Relaxed structures: F-43m GaSb(110) on R-3m RbLaSe2(10-14)

3 cells of GaSb(110) on 2 of RbLaSe2(10-14), with [1-10] along [1-210]; the film is strained by +2.8% and +2.7% in the plane and −1.4% along its normal. The learned potential PET-MAD placed the film on the substrate, for up to three pairs of terminations. DFT then relaxed up to 6 Å on each side of the interface, with the rest of the substrate held and the rest of the film rigid, and the same atoms of each slab alone.

The strained slab of F-43m GaSb(110) alone (33 Ga and 33 Sb atoms), relaxed in r2SCAN+rVV10:
66
Lattice="4.4428 0 0 0 18.8159 0 0 0 35.84" pbc="T T F"
Sb 0.017 2.331 7.044
Sb 0.017 8.602 7.045
Sb 0.017 14.875 7.044
Ga 2.236 1.065 7.797
Ga 2.236 7.336 7.797
Ga 2.236 13.609 7.797
Ga 0.024 3.726 9.323
Ga 0.024 9.998 9.323
Ga 0.024 16.27 9.323
Sb 2.245 5.261 9.415
Sb 2.245 11.533 9.416
Sb 2.245 17.805 9.415
Ga 2.244 0.625 11.534
Sb 0.022 2.17 11.518
Ga 2.244 6.897 11.534
Sb 0.022 8.442 11.518
Ga 2.244 13.169 11.534
Sb 0.022 14.714 11.518
Ga 0.02 3.753 13.66
Sb 2.241 5.288 13.66
Ga 0.02 10.025 13.66
Sb 2.241 11.56 13.66
Ga 0.02 16.297 13.66
Sb 2.241 17.832 13.66
Ga 2.241 0.617 15.79
Sb 0.019 2.152 15.79
Ga 2.241 6.889 15.79
Sb 0.019 8.425 15.79
Ga 2.241 13.161 15.79
Sb 0.019 14.696 15.79
Ga 0.02 3.753 17.92
Sb 2.241 5.288 17.92
Ga 0.02 10.025 17.92
Sb 2.241 11.56 17.92
Ga 0.02 16.297 17.92
Sb 2.241 17.832 17.92
Ga 2.241 0.617 20.05
Sb 0.019 2.152 20.05
Ga 2.241 6.889 20.05
Sb 0.019 8.425 20.05
Ga 2.241 13.161 20.05
Sb 0.019 14.696 20.05
Ga 0.02 3.753 22.18
Sb 2.241 5.288 22.18
Ga 0.02 10.025 22.18
Sb 2.241 11.56 22.18
Ga 0.02 16.297 22.18
Sb 2.241 17.832 22.18
Ga 2.245 0.627 24.306
Sb 0.023 2.172 24.321
Ga 2.245 6.899 24.306
Sb 0.023 8.444 24.321
Ga 2.245 13.171 24.306
Sb 0.023 14.716 24.321
Sb 2.243 5.255 26.421
Sb 2.243 11.527 26.421
Sb 2.243 17.799 26.421
Ga 0.025 3.721 26.518
Ga 0.025 9.993 26.518
Ga 0.025 16.265 26.518
Ga 2.238 1.054 28.043
Ga 2.238 7.326 28.043
Ga 2.238 13.598 28.043
Sb 0.017 2.323 28.796
Sb 0.017 8.595 28.796
Sb 0.017 14.867 28.796
